Relaxed structures: Fm-3m Cu(110) on P42/mnm IrO2(100)

3 cells of Cu(110) on 2 of IrO2(100), with [1-1-2] along [010]; the film is strained by +2.2% and +2.2% in the plane and −1.3% along its normal. The learned potential PET-MAD placed the film on the substrate, for up to three pairs of terminations. DFT then relaxed up to 6 Å on each side of the interface, with the rest of the substrate held and the rest of the film rigid, and the same atoms of each slab alone.

The interface (Cu30Ir12O24), relaxed in r2SCAN+rVV10:
66
Lattice="0 4.4701 0 -6.3177 0 0 0 0 38.4" pbc="T T F"
O -3.161 1.662 6.578
O -0.002 1.662 6.578
Ir -4.742 2.199 7.58
Ir -1.583 2.199 7.58
O -3.162 3.123 8.429
O -0.003 3.123 8.429
O -4.738 0.891 8.979
O -1.579 0.891 8.979
Ir -3.158 0.009 9.822
Ir 0 0.009 9.822
O -4.738 3.613 10.693
O -1.579 3.613 10.693
O -3.159 1.378 11.213
O 0 1.378 11.213
Ir -4.738 2.235 12.079
Ir -1.579 2.235 12.079
O -3.159 3.09 12.934
O 0 3.09 12.934
O -4.738 0.855 13.46
O -1.579 0.855 13.46
Ir -3.16 4.462 14.314
Ir -0.001 4.464 14.313
O -4.742 3.589 15.147
O -1.58 3.591 15.156
O -3.168 1.343 15.724
O -0.001 1.35 15.723
Ir -4.749 2.241 16.561
Ir -1.581 2.229 16.56
O -3.171 3.147 17.32
O -0.001 3.146 17.356
O -1.599 0.912 17.983
O -4.738 1 18.058
Ir -0.019 0.07 18.843
Ir -3.177 4.465 18.765
O -1.546 3.394 19.495
O -4.774 3.64 19.711
Cu -0.65 1.951 20.58
Cu -4.698 0.739 20.885
Cu -2.485 3.77 21.116
Cu -4.776 2.926 21.996
Cu -0.455 0.076 22.108
Cu -2.666 1.513 22.121
Cu -0.577 2.315 23.225
Cu -4.752 0.773 23.335
Cu -2.689 3.758 23.418
Cu -4.807 3.014 24.527
Cu -0.573 0.059 24.555
Cu -2.664 1.53 24.595
Cu -4.79 0.785 25.79
Cu -0.573 2.284 25.77
Cu -2.691 3.768 25.826
Cu -0.582 0.044 27.033
Cu -2.688 1.534 27.033
Cu -4.794 3.024 27.033
Cu -4.793 0.788 28.255
Cu -0.581 2.278 28.255
Cu -2.687 3.768 28.255
Cu -0.579 0.042 29.467
Cu -2.685 1.532 29.467
Cu -4.791 3.022 29.467
Cu -4.792 0.783 30.764
Cu -0.58 2.273 30.764
Cu -2.686 3.764 30.764
Cu -0.582 0.038 31.857
Cu -2.688 1.528 31.857
Cu -4.794 3.018 31.857

The strained slab of Fm-3m Cu(110) alone (Cu30), relaxed in r2SCAN+rVV10:
30
Lattice="0 4.4701 0 -6.3177 0 0 0 0 24" pbc="T T F"
Cu -4.811 0.76 6.559
Cu -0.599 2.25 6.559
Cu -2.705 3.74 6.559
Cu -0.598 0.015 7.652
Cu -2.704 1.505 7.652
Cu -4.81 2.995 7.652
Cu -4.809 0.761 8.948
Cu -0.597 2.251 8.948
Cu -2.703 3.741 8.948
Cu -0.598 0.017 10.156
Cu -2.704 1.507 10.156
Cu -4.81 2.997 10.156
Cu -4.811 0.763 11.386
Cu -0.599 2.253 11.386
Cu -2.705 3.743 11.386
Cu -0.6 0.019 12.616
Cu -2.706 1.509 12.616
Cu -4.812 2.999 12.616
Cu -4.811 0.763 13.838
Cu -0.599 2.253 13.838
Cu -2.705 3.743 13.838
Cu -0.597 0.017 15.05
Cu -2.703 1.507 15.05
Cu -4.809 2.997 15.05
Cu -4.81 0.759 16.347
Cu -0.598 2.249 16.347
Cu -2.704 3.739 16.347
Cu -0.6 0.013 17.441
Cu -2.706 1.503 17.441
Cu -4.812 2.993 17.441
